Relaxed structures from a DFT study of Ti at the coincidence interface of Ru(0001) with bcc Ta(110)

They can include metastable forms and reference structures, such as a clean host or a free molecule. Learned potentials proposed many of the starting structures, and made any amorphous part.

A periodic cell (Ru83Ta40Ti), relaxed in r2SCAN with the first 22 atoms held:
124
Lattice="-4.0563 7.0257 0 -6.7605 -7.0257 0 -0.5443 -0.341 24.4468" pbc="T T T"
Ta -5.84 -5.061 20.402
Ta -8.843 -3.606 20.443
Ta -6.482 -2.196 20.449
Ta -9.472 -0.865 20.43
Ta -4.063 -0.865 20.43
Ta -7.08 0.648 20.432
Ta -1.671 0.648 20.432
Ta -4.488 1.965 20.402
Ta -7.491 3.42 20.443
Ta -5.131 4.83 20.449
Ru -6.695 -4.581 22.696
Ru -5.197 -2.349 22.712
Ru -7.977 -2.241 22.729
Ru -2.569 -2.241 22.729
Ru -9.255 0.135 22.736
Ru -3.846 0.135 22.736
Ru -7.994 2.344 22.735
Ru -2.585 2.344 22.735
Ru -5.344 2.445 22.696
Ru -3.846 4.677 22.712
Ru -6.494 -0.021 22.759
Ru -1.085 -0.021 22.759
Ru -6.04 -5.843 0.426
Ru -7.422 -3.502 0.422
Ru -4.71 -3.524 0.412
Ru -8.755 -1.157 0.431
Ru -6.037 -1.188 0.424
Ru -3.347 -1.154 0.421
Ru -7.369 1.161 0.442
Ru -4.687 1.183 0.429
Ru -1.962 1.164 0.447
Ru -6.07 3.524 0.421
Ru -3.358 3.502 0.414
Ru -4.685 5.838 0.424
Ru -6.049 -4.284 2.526
Ru -4.683 -1.958 2.523
Ru -7.398 -1.949 2.531
Ru -1.991 -1.95 2.524
Ru -8.743 0.392 2.533
Ru -6.035 0.384 2.539
Ru -3.334 0.393 2.533
Ru -0.625 0.384 2.543
Ru -7.398 2.735 2.526
Ru -4.699 2.739 2.53
Ru -1.99 2.733 2.536
Ru -3.333 5.071 2.53
Ru -6.046 -5.849 4.659
Ru -7.397 -3.521 4.666
Ru -4.691 -3.511 4.682
Ru -8.745 -1.171 4.697
Ru -6.034 -1.165 4.661
Ru -3.337 -1.172 4.674
Ru -7.386 1.174 4.66
Ru -4.689 1.172 4.672
Ru -1.984 1.174 4.68
Ru -6.041 3.514 4.678
Ru -3.335 3.508 4.667
Ru -4.69 5.86 4.664
Ru -6.038 -4.293 6.824
Ru -7.378 -1.954 6.8
Ru -1.969 -1.955 6.814
Ru -4.681 -1.947 6.82
Ru -8.746 0.392 6.798
Ru -6.05 0.392 6.821
Ru -3.336 0.387 6.814
Ru -0.628 0.393 6.82
Ru -7.391 2.739 6.822
Ru -4.681 2.733 6.82
Ru -1.982 2.754 6.837
Ru -3.336 5.076 6.803
Ru -6.05 -5.86 8.925
Ru -7.383 -3.528 8.95
Ru -4.692 -3.498 8.93
Ru -3.29 -1.186 8.908
Ru -6.015 -1.148 8.931
Ru -7.397 1.183 8.921
Ru -4.691 1.167 8.921
Ru -2.001 1.185 8.928
Ru -6.029 3.504 8.93
Ru -3.337 3.526 8.936
Ru -4.693 5.869 8.926
Ti -8.699 -1.182 8.957
Ru -6.101 0.467 11.041
Ru -5.988 -4.376 11.069
Ru -10.008 -1.9 11.094
Ru -4.602 -1.889 11.056
Ru -8.755 0.299 11.097
Ru -3.362 0.333 11.059
Ru -0.682 0.468 11.052
Ru -4.646 2.655 11.082
Ru -7.425 2.779 11.082
Ru -2.015 2.783 11.084
Ru -5.888 4.993 11.094
Ru -7.181 -2.053 11.17
Ta -7.423 -4.334 13.355
Ta -5.037 -2.955 13.355
Ta -8.086 -1.478 13.389
Ta -2.655 -1.485 13.378
Ta -10.891 -0.167 13.389
Ta -5.477 -0.17 13.371
Ta -8.476 1.333 13.367
Ta -3.05 1.32 13.372
Ta -6.075 2.692 13.352
Ta -3.697 4.063 13.358
Ta -5.94 -5.01 15.729
Ta -8.9 -3.628 15.723
Ta -9.466 -0.805 15.737
Ta -4.056 -0.809 15.727
Ta -7.004 0.584 15.732
Ta -1.597 0.585 15.743
Ta -4.587 2.014 15.724
Ta -7.55 3.394 15.724
Ta -5.144 4.812 15.746
Ta -6.492 -2.214 15.751
Ta -6.044 2.698 18.05
Ta -7.397 -4.326 18.053
Ta -4.992 -2.909 18.071
Ta -7.955 -1.528 18.073
Ta -2.548 -1.528 18.071
Ta -10.949 -0.099 18.072
Ta -5.538 -0.101 18.067
Ta -8.492 1.3 18.071
Ta -3.086 1.3 18.07
Ta -3.64 4.118 18.072

A periodic cell (Ru83Ta40Ti), relaxed in r2SCAN with the first 22 atoms held:
124
Lattice="-4.0563 7.0257 0 -6.7605 -7.0257 0 -0.5443 -0.341 24.4468" pbc="T T T"
Ta -5.84 -5.061 20.402
Ta -8.843 -3.606 20.443
Ta -6.482 -2.196 20.449
Ta -9.472 -0.865 20.43
Ta -4.063 -0.865 20.43
Ta -7.08 0.648 20.432
Ta -1.671 0.648 20.432
Ta -4.488 1.965 20.402
Ta -7.491 3.42 20.443
Ta -5.131 4.83 20.449
Ru -6.695 -4.581 22.696
Ru -5.197 -2.349 22.712
Ru -7.977 -2.241 22.729
Ru -2.569 -2.241 22.729
Ru -9.255 0.135 22.736
Ru -3.846 0.135 22.736
Ru -7.994 2.344 22.735
Ru -2.585 2.344 22.735
Ru -5.344 2.445 22.696
Ru -3.846 4.677 22.712
Ru -6.494 -0.021 22.759
Ru -1.085 -0.021 22.759
Ru -6.042 -5.841 0.425
Ru -7.425 -3.5 0.42
Ru -4.713 -3.522 0.415
Ru -8.758 -1.153 0.418
Ru -6.041 -1.187 0.427
Ru -3.349 -1.153 0.422
Ru -7.373 1.164 0.443
Ru -4.689 1.185 0.426
Ru -1.966 1.163 0.443
Ru -6.072 3.527 0.421
Ru -3.36 3.503 0.424
Ru -4.689 5.838 0.426
Ru -6.054 -4.283 2.528
Ru -4.689 -1.955 2.527
Ru -7.403 -1.949 2.532
Ru -1.993 -1.949 2.535
Ru -8.746 0.396 2.527
Ru -6.04 0.384 2.533
Ru -3.339 0.394 2.538
Ru -0.63 0.386 2.53
Ru -7.406 2.732 2.525
Ru -4.703 2.743 2.534
Ru -1.997 2.732 2.532
Ru -3.337 5.07 2.529
Ru -6.048 -5.851 4.671
Ru -7.398 -3.508 4.667
Ru -4.699 -3.511 4.678
Ru -8.748 -1.167 4.663
Ru -6.047 -1.17 4.674
Ru -3.343 -1.169 4.679
Ru -7.401 1.173 4.673
Ru -4.694 1.169 4.66
Ru -1.994 1.167 4.666
Ru -6.053 3.517 4.668
Ru -3.346 3.514 4.7
Ru -4.699 5.859 4.661
Ru -6.046 -4.293 6.818
Ru -7.395 -1.96 6.819
Ru -1.972 -1.962 6.822
Ru -4.692 -1.948 6.819
Ru -8.755 0.389 6.816
Ru -6.056 0.396 6.813
Ru -3.344 0.398 6.825
Ru -0.647 0.398 6.813
Ru -7.4 2.741 6.822
Ru -4.697 2.731 6.804
Ru -1.993 2.74 6.808
Ru -3.339 5.079 6.803
Ru -6.062 -5.859 8.922
Ru -7.386 -3.508 8.929
Ru -4.705 -3.496 8.929
Ru -8.708 -1.18 8.912
Ru -6.046 -1.159 8.922
Ru -3.309 -1.182 8.909
Ru -7.426 1.187 8.925
Ru -4.709 1.151 8.927
Ru -2.018 1.178 8.927
Ru -6.06 3.506 8.936
Ru -4.702 5.875 8.927
Ti -3.367 3.526 9.002
Ru -6.016 -4.352 11.074
Ru -7.279 -2.015 11.073
Ru -4.649 -1.878 11.062
Ru -10.057 -1.833 11.105
Ru -3.392 0.348 11.06
Ru -8.798 0.355 11.055
Ru -6.135 0.462 11.052
Ru -0.724 0.479 11.067
Ru -4.678 2.662 11.125
Ru -7.44 2.788 11.086
Ru -2.026 2.818 11.131
Ru -5.911 4.999 11.073
Ta -7.411 -4.318 13.357
Ta -5.002 -2.961 13.356
Ta -8.041 -1.48 13.383
Ta -2.634 -1.469 13.371
Ta -10.855 -0.16 13.386
Ta -5.452 -0.161 13.376
Ta -8.443 1.325 13.369
Ta -3.037 1.313 13.384
Ta -6.061 2.706 13.358
Ta -3.654 4.051 13.362
Ta -5.923 -5.011 15.729
Ta -8.884 -3.63 15.734
Ta -6.478 -2.214 15.739
Ta -9.443 -0.81 15.729
Ta -4.04 -0.804 15.727
Ta -6.987 0.587 15.74
Ta -1.578 0.582 15.744
Ta -4.574 2.019 15.731
Ta -7.537 3.4 15.73
Ta -5.126 4.814 15.741
Ta -7.39 -4.329 18.054
Ta -4.986 -2.905 18.069
Ta -7.946 -1.527 18.071
Ta -2.539 -1.526 18.07
Ta -10.939 -0.101 18.069
Ta -5.529 -0.098 18.069
Ta -8.486 1.302 18.07
Ta -3.077 1.302 18.073
Ta -6.04 2.701 18.053
Ta -3.633 4.119 18.072

A periodic cell (Ru83Ta40Ti), relaxed in r2SCAN with the first 22 atoms held:
124
Lattice="-4.0563 7.0257 0 -6.7605 -7.0257 0 -0.5443 -0.341 24.4468" pbc="T T T"
Ta -5.84 -5.061 20.402
Ta -8.843 -3.606 20.443
Ta -6.482 -2.196 20.449
Ta -9.472 -0.865 20.43
Ta -4.063 -0.865 20.43
Ta -7.08 0.648 20.432
Ta -1.671 0.648 20.432
Ta -4.488 1.965 20.402
Ta -7.491 3.42 20.443
Ta -5.131 4.83 20.449
Ru -6.695 -4.581 22.696
Ru -5.197 -2.349 22.712
Ru -7.977 -2.241 22.729
Ru -2.569 -2.241 22.729
Ru -9.255 0.135 22.736
Ru -3.846 0.135 22.736
Ru -7.994 2.344 22.735
Ru -2.585 2.344 22.735
Ru -5.344 2.445 22.696
Ru -3.846 4.677 22.712
Ru -6.494 -0.021 22.759
Ru -1.085 -0.021 22.759
Ru -6.046 -5.847 0.426
Ru -7.428 -3.507 0.432
Ru -4.717 -3.528 0.413
Ru -8.763 -1.16 0.42
Ru -6.043 -1.194 0.423
Ru -3.355 -1.161 0.421
Ru -7.376 1.157 0.441
Ru -4.692 1.179 0.427
Ru -1.967 1.158 0.444
Ru -6.076 3.52 0.423
Ru -3.364 3.498 0.413
Ru -4.691 5.834 0.428
Ru -6.062 -4.293 2.534
Ru -7.408 -1.958 2.529
Ru -4.698 -1.965 2.531
Ru -2 -1.958 2.529
Ru -8.753 0.385 2.526
Ru -6.045 0.378 2.53
Ru -3.346 0.382 2.529
Ru -0.638 0.376 2.541
Ru -7.409 2.722 2.526
Ru -4.712 2.732 2.528
Ru -2.001 2.724 2.532
Ru -3.344 5.06 2.532
Ru -6.06 -5.871 4.658
Ru -7.411 -3.528 4.7
Ru -4.704 -3.52 4.67
Ru -8.769 -1.183 4.664
Ru -6.048 -1.18 4.66
Ru -3.356 -1.187 4.675
Ru -7.409 1.157 4.674
Ru -4.706 1.162 4.669
Ru -2.001 1.152 4.663
Ru -6.059 3.499 4.679
Ru -3.361 3.506 4.665
Ru -4.702 5.844 4.679
Ru -6.054 -4.313 6.802
Ru -7.403 -1.971 6.797
Ru -4.71 -1.974 6.827
Ru -1.996 -1.974 6.813
Ru -8.769 0.369 6.815
Ru -6.067 0.379 6.815
Ru -3.36 0.371 6.816
Ru -0.659 0.39 6.823
Ru -7.417 2.721 6.823
Ru -4.706 2.712 6.821
Ru -2.012 2.717 6.806
Ru -3.343 5.054 6.827
Ru -6.074 -5.895 8.93
Ru -4.71 -3.506 8.94
Ru -8.741 -1.209 8.906
Ru -6.044 -1.179 8.931
Ru -3.331 -1.203 8.905
Ru -4.723 1.14 8.929
Ru -7.441 1.159 8.924
Ru -2.032 1.151 8.928
Ru -6.061 3.476 8.93
Ru -3.389 3.506 8.931
Ru -4.702 5.846 8.924
Ti -7.423 -3.56 8.981
Ru -5.984 -4.416 11.146
Ru -7.296 -2.097 11.099
Ru -4.665 -1.912 11.071
Ru -8.804 0.302 11.055
Ru -3.41 0.308 11.063
Ru -6.154 0.43 11.069
Ru -0.748 0.435 11.061
Ru -4.691 2.634 11.083
Ru -2.072 2.735 11.113
Ru -7.441 2.757 11.072
Ru -5.936 4.976 11.071
Ru -3.299 5.115 11.056
Ta -7.383 -4.267 13.347
Ta -4.979 -2.907 13.38
Ta -7.998 -1.41 13.367
Ta -2.596 -1.427 13.376
Ta -10.821 -0.116 13.379
Ta -5.408 -0.107 13.387
Ta -8.417 1.373 13.367
Ta -3.007 1.367 13.364
Ta -6.03 2.751 13.356
Ta -3.626 4.111 13.364
Ta -5.903 -4.975 15.733
Ta -8.865 -3.587 15.722
Ta -6.458 -2.174 15.743
Ta -9.43 -0.768 15.736
Ta -4.013 -0.774 15.729
Ta -6.97 0.619 15.74
Ta -1.557 0.621 15.74
Ta -4.55 2.05 15.732
Ta -7.511 3.428 15.729
Ta -5.101 4.848 15.739
Ta -7.381 -4.306 18.05
Ta -4.973 -2.89 18.072
Ta -7.937 -1.508 18.072
Ta -2.527 -1.509 18.07
Ta -10.928 -0.079 18.067
Ta -5.519 -0.081 18.067
Ta -8.473 1.319 18.072
Ta -3.066 1.32 18.073
Ta -6.027 2.717 18.053
Ta -3.623 4.138 18.07

A periodic cell (Ru83Ta40Ti), relaxed in r2SCAN with the first 22 atoms held:
124
Lattice="-4.0563 7.0257 0 -6.7605 -7.0257 0 -0.5443 -0.341 24.4468" pbc="T T T"
Ta -5.84 -5.061 20.402
Ta -8.843 -3.606 20.443
Ta -6.482 -2.196 20.449
Ta -9.472 -0.865 20.43
Ta -4.063 -0.865 20.43
Ta -7.08 0.648 20.432
Ta -1.671 0.648 20.432
Ta -4.488 1.965 20.402
Ta -7.491 3.42 20.443
Ta -5.131 4.83 20.449
Ru -6.695 -4.581 22.696
Ru -5.197 -2.349 22.712
Ru -7.977 -2.241 22.729
Ru -2.569 -2.241 22.729
Ru -9.255 0.135 22.736
Ru -3.846 0.135 22.736
Ru -7.994 2.344 22.735
Ru -2.585 2.344 22.735
Ru -5.344 2.445 22.696
Ru -3.846 4.677 22.712
Ru -6.494 -0.021 22.759
Ru -1.085 -0.021 22.759
Ru -6.048 -5.842 0.425
Ru -7.43 -3.501 0.421
Ru -4.719 -3.525 0.415
Ru -8.764 -1.155 0.417
Ru -6.046 -1.19 0.425
Ru -3.355 -1.155 0.42
Ru -7.379 1.164 0.445
Ru -4.695 1.183 0.426
Ru -6.078 3.524 0.423
Ru -3.367 3.502 0.413
Ru -4.696 5.837 0.424
Ru -1.972 1.163 0.453
Ru -6.066 -4.286 2.536
Ru -4.701 -1.96 2.524
Ru -2.004 -1.951 2.534
Ru -7.411 -1.948 2.523
Ru -8.756 0.39 2.527
Ru -6.052 0.382 2.532
Ru -3.348 0.391 2.534
Ru -0.642 0.382 2.537
Ru -7.414 2.731 2.531
Ru -4.712 2.74 2.536
Ru -2.006 2.73 2.532
Ru -3.347 5.068 2.521
Ru -6.058 -5.851 4.657
Ru -7.409 -3.514 4.67
Ru -4.714 -3.516 4.679
Ru -8.767 -1.174 4.676
Ru -6.06 -1.172 4.675
Ru -3.357 -1.18 4.665
Ru -7.415 1.168 4.672
Ru -4.714 1.176 4.66
Ru -2.006 1.167 4.694
Ru -6.062 3.51 4.683
Ru -3.366 3.514 4.668
Ru -4.71 5.846 4.662
Ru -6.07 -4.304 6.829
Ru -7.409 -1.961 6.815
Ru -4.709 -1.954 6.817
Ru -1.999 -1.953 6.822
Ru -8.774 0.386 6.815
Ru -6.072 0.397 6.811
Ru -3.367 0.382 6.8
Ru -0.659 0.394 6.797
Ru -7.421 2.733 6.823
Ru -4.701 2.722 6.829
Ru -2.012 2.734 6.802
Ru -3.359 5.071 6.819
Ru -6.073 -5.856 8.927
Ru -7.408 -3.53 8.939
Ru -4.729 -3.502 8.928
Ru -8.749 -1.185 8.905
Ru -6.062 -1.159 8.916
Ru -3.334 -1.198 8.913
Ru -7.452 1.177 8.927
Ru -4.744 1.161 8.932
Ru -6.063 3.494 8.929
Ru -3.383 3.528 8.941
Ru -4.714 5.856 8.92
Ti -2.039 1.185 8.984
Ru -6.055 -4.369 11.085
Ru -7.298 -2.014 11.059
Ru -4.691 -1.892 11.054
Ru -8.836 0.333 11.063
Ru -3.468 0.301 11.11
Ru -6.172 0.467 11.076
Ru -0.807 0.477 11.113
Ru -4.685 2.658 11.078
Ru -7.471 2.777 11.077
Ru -2.058 2.826 11.141
Ru -5.961 5.008 11.053
Ru -3.333 5.152 11.062
Ta -6.037 2.737 13.345
Ta -7.369 -4.288 13.373
Ta -4.969 -2.941 13.36
Ta -8.02 -1.45 13.375
Ta -2.593 -1.443 13.381
Ta -10.825 -0.129 13.373
Ta -5.421 -0.134 13.381
Ta -8.41 1.34 13.363
Ta -2.986 1.349 13.367
Ta -3.632 4.084 13.367
Ta -5.901 -5 15.729
Ta -8.866 -3.613 15.728
Ta -6.452 -2.196 15.735
Ta -9.414 -0.797 15.74
Ta -4.014 -0.788 15.723
Ta -6.963 0.6 15.741
Ta -1.552 0.597 15.749
Ta -4.556 2.036 15.727
Ta -7.515 3.415 15.726
Ta -5.1 4.832 15.736
Ta -7.38 -4.32 18.053
Ta -4.973 -2.898 18.07
Ta -7.932 -1.52 18.07
Ta -2.525 -1.517 18.068
Ta -10.923 -0.092 18.072
Ta -5.518 -0.091 18.065
Ta -8.473 1.311 18.071
Ta -3.067 1.31 18.074
Ta -6.029 2.708 18.052
Ta -3.622 4.125 18.07

A periodic cell (Ru83Ta40Ti), relaxed in r2SCAN with the first 22 atoms held:
124
Lattice="-4.0563 7.0257 0 -6.7605 -7.0257 0 -0.5443 -0.341 24.4468" pbc="T T T"
Ta -5.84 -5.061 20.402
Ta -8.843 -3.606 20.443
Ta -6.482 -2.196 20.449
Ta -9.472 -0.865 20.43
Ta -4.063 -0.865 20.43
Ta -7.08 0.648 20.432
Ta -1.671 0.648 20.432
Ta -4.488 1.965 20.402
Ta -7.491 3.42 20.443
Ta -5.131 4.83 20.449
Ru -6.695 -4.581 22.696
Ru -5.197 -2.349 22.712
Ru -7.977 -2.241 22.729
Ru -2.569 -2.241 22.729
Ru -9.255 0.135 22.736
Ru -3.846 0.135 22.736
Ru -7.994 2.344 22.735
Ru -2.585 2.344 22.735
Ru -5.344 2.445 22.696
Ru -3.846 4.677 22.712
Ru -6.494 -0.021 22.759
Ru -1.085 -0.021 22.759
Ru -6.046 -5.843 0.428
Ru -7.429 -3.504 0.422
Ru -4.717 -3.525 0.416
Ru -8.763 -1.158 0.418
Ru -6.046 -1.191 0.426
Ru -3.356 -1.157 0.419
Ru -7.377 1.161 0.443
Ru -4.694 1.181 0.435
Ru -1.969 1.161 0.443
Ru -6.078 3.522 0.42
Ru -3.365 3.499 0.412
Ru -4.693 5.835 0.423
Ru -6.063 -4.287 2.533
Ru -7.412 -1.956 2.526
Ru -4.698 -1.96 2.531
Ru -2.002 -1.953 2.522
Ru -8.757 0.387 2.528
Ru -6.046 0.382 2.538
Ru -3.348 0.389 2.534
Ru -0.636 0.379 2.531
Ru -7.411 2.728 2.533
Ru -4.712 2.737 2.535
Ru -2.004 2.728 2.532
Ru -3.345 5.068 2.522
Ru -6.06 -5.859 4.669
Ru -7.415 -3.521 4.679
Ru -4.708 -3.516 4.682
Ru -8.765 -1.176 4.676
Ru -6.056 -1.182 4.665
Ru -3.359 -1.185 4.663
Ru -7.418 1.172 4.662
Ru -4.708 1.168 4.691
Ru -1.999 1.169 4.662
Ru -6.068 3.508 4.671
Ru -3.35 3.511 4.665
Ru -4.705 5.849 4.674
Ru -6.06 -4.302 6.822
Ru -7.405 -1.963 6.812
Ru -1.998 -1.965 6.814
Ru -4.706 -1.947 6.828
Ru -8.766 0.384 6.816
Ru -6.074 0.388 6.796
Ru -3.357 0.381 6.795
Ru -0.663 0.39 6.813
Ru -7.411 2.724 6.831
Ru -4.709 2.725 6.804
Ru -2.017 2.723 6.828
Ru -3.354 5.069 6.817
Ru -6.078 -5.876 8.922
Ru -7.419 -3.537 8.923
Ru -4.72 -3.503 8.931
Ru -8.738 -1.19 8.904
Ru -6.06 -1.173 8.931
Ru -3.329 -1.202 8.915
Ru -7.457 1.175 8.941
Ru -2.027 1.184 8.928
Ru -6.069 3.493 8.934
Ru -3.361 3.52 8.935
Ru -4.71 5.855 8.924
Ti -4.729 1.148 8.96
Ru -6.032 -4.371 11.071
Ru -7.303 -2.051 11.057
Ru -4.676 -1.879 11.066
Ru -8.834 0.322 11.058
Ru -3.407 0.323 11.097
Ru -6.208 0.43 11.144
Ru -0.742 0.455 11.071
Ru -4.674 2.642 11.12
Ru -7.45 2.771 11.074
Ru -2.059 2.764 11.076
Ru -5.942 4.992 11.066
Ru -3.32 5.138 11.06
Ta -7.384 -4.287 13.346
Ta -4.986 -2.94 13.357
Ta -8.008 -1.435 13.362
Ta -2.608 -1.445 13.379
Ta -10.833 -0.139 13.38
Ta -5.393 -0.114 13.405
Ta -8.419 1.348 13.366
Ta -2.981 1.345 13.388
Ta -6.045 2.736 13.367
Ta -3.631 4.078 13.357
Ta -5.907 -4.989 15.725
Ta -8.868 -3.611 15.72
Ta -6.461 -2.191 15.731
Ta -9.423 -0.79 15.723
Ta -4.014 -0.788 15.735
Ta -6.971 0.609 15.745
Ta -4.553 2.036 15.737
Ta -7.519 3.417 15.729
Ta -5.105 4.832 15.74
Ta -1.554 0.6 15.75
Ta -7.381 -4.316 18.049
Ta -4.977 -2.897 18.07
Ta -7.937 -1.516 18.067
Ta -2.527 -1.518 18.074
Ta -10.927 -0.09 18.066
Ta -5.52 -0.088 18.07
Ta -8.477 1.313 18.071
Ta -3.068 1.312 18.076
Ta -6.03 2.709 18.055
Ta -3.623 4.128 18.07

A periodic cell (Ru83Ta40Ti), relaxed in r2SCAN with the first 22 atoms held:
124
Lattice="-4.0563 7.0257 0 -6.7605 -7.0257 0 -0.5443 -0.341 24.4468" pbc="T T T"
Ta -5.84 -5.061 20.402
Ta -8.843 -3.606 20.443
Ta -6.482 -2.196 20.449
Ta -9.472 -0.865 20.43
Ta -4.063 -0.865 20.43
Ta -7.08 0.648 20.432
Ta -1.671 0.648 20.432
Ta -4.488 1.965 20.402
Ta -7.491 3.42 20.443
Ta -5.131 4.83 20.449
Ru -6.695 -4.581 22.696
Ru -5.197 -2.349 22.712
Ru -7.977 -2.241 22.729
Ru -2.569 -2.241 22.729
Ru -9.255 0.135 22.736
Ru -3.846 0.135 22.736
Ru -7.994 2.344 22.735
Ru -2.585 2.344 22.735
Ru -5.344 2.445 22.696
Ru -3.846 4.677 22.712
Ru -6.494 -0.021 22.759
Ru -1.085 -0.021 22.759
Ru -6.038 -5.838 0.429
Ru -7.422 -3.497 0.421
Ru -4.711 -3.52 0.414
Ru -8.756 -1.15 0.419
Ru -6.038 -1.184 0.435
Ru -3.349 -1.15 0.418
Ru -7.371 1.167 0.443
Ru -4.688 1.188 0.427
Ru -1.963 1.167 0.445
Ru -6.07 3.529 0.419
Ru -3.358 3.505 0.413
Ru -4.686 5.842 0.426
Ru -6.05 -4.277 2.537
Ru -4.685 -1.95 2.529
Ru -7.396 -1.943 2.53
Ru -1.987 -1.944 2.525
Ru -8.741 0.399 2.536
Ru -6.035 0.39 2.537
Ru -3.334 0.398 2.535
Ru -0.625 0.391 2.535
Ru -7.398 2.739 2.525
Ru -1.992 2.737 2.528
Ru -4.697 2.751 2.528
Ru -3.336 5.075 2.522
Ru -6.038 -5.841 4.675
Ru -7.391 -3.511 4.665
Ru -4.694 -3.51 4.671
Ru -8.749 -1.157 4.664
Ru -6.037 -1.162 4.694
Ru -3.331 -1.157 4.663
Ru -7.401 1.183 4.659
Ru -4.681 1.184 4.658
Ru -1.986 1.178 4.675
Ru -6.041 3.522 4.68
Ru -3.337 3.524 4.679
Ru -4.686 5.865 4.673
Ru -6.034 -4.271 6.831
Ru -7.386 -1.946 6.798
Ru -4.677 -1.936 6.806
Ru -1.971 -1.943 6.814
Ru -8.735 0.394 6.824
Ru -6.044 0.411 6.793
Ru -3.339 0.394 6.821
Ru -0.637 0.41 6.814
Ru -7.393 2.749 6.823
Ru -4.682 2.742 6.821
Ru -1.983 2.748 6.823
Ru -3.326 5.09 6.818
Ru -6.041 -5.845 8.922
Ru -7.389 -3.515 8.94
Ru -4.69 -3.486 8.931
Ru -8.714 -1.165 8.909
Ru -3.276 -1.158 8.921
Ru -7.421 1.201 8.933
Ru -4.679 1.175 8.928
Ru -2.008 1.197 8.932
Ru -6.034 3.521 8.933
Ru -3.335 3.547 8.925
Ru -4.674 5.879 8.921
Ti -6.029 -1.134 8.954
Ru -5.995 -4.328 11.071
Ru -7.235 -1.977 11.11
Ru -10.038 -1.872 11.066
Ru -4.636 -1.864 11.106
Ru -8.78 0.344 11.059
Ru -3.381 0.349 11.069
Ru -6.106 0.545 11.123
Ru -0.688 0.503 11.054
Ru -4.639 2.706 11.059
Ru -7.431 2.803 11.074
Ru -2.021 2.796 11.082
Ru -5.894 5.023 11.094
Ta -6.063 2.685 13.344
Ta -7.418 -4.345 13.357
Ta -5.008 -3.003 13.367
Ta -8.075 -1.501 13.384
Ta -2.661 -1.494 13.386
Ta -10.89 -0.184 13.373
Ta -5.483 -0.218 13.39
Ta -8.453 1.292 13.376
Ta -3.056 1.307 13.371
Ta -3.676 4.045 13.354
Ta -5.935 -5.023 15.723
Ta -8.901 -3.642 15.727
Ta -6.49 -2.232 15.746
Ta -9.468 -0.819 15.736
Ta -4.049 -0.825 15.736
Ta -7.006 0.564 15.741
Ta -1.595 0.572 15.736
Ta -4.587 1.998 15.718
Ta -7.538 3.378 15.732
Ta -5.14 4.798 15.742
Ta -7.398 -4.333 18.05
Ta -4.991 -2.915 18.073
Ta -7.956 -1.534 18.073
Ta -2.544 -1.536 18.073
Ta -10.947 -0.106 18.069
Ta -5.537 -0.109 18.068
Ta -8.494 1.294 18.07
Ta -3.084 1.293 18.068
Ta -6.044 2.689 18.052
Ta -3.64 4.111 18.069
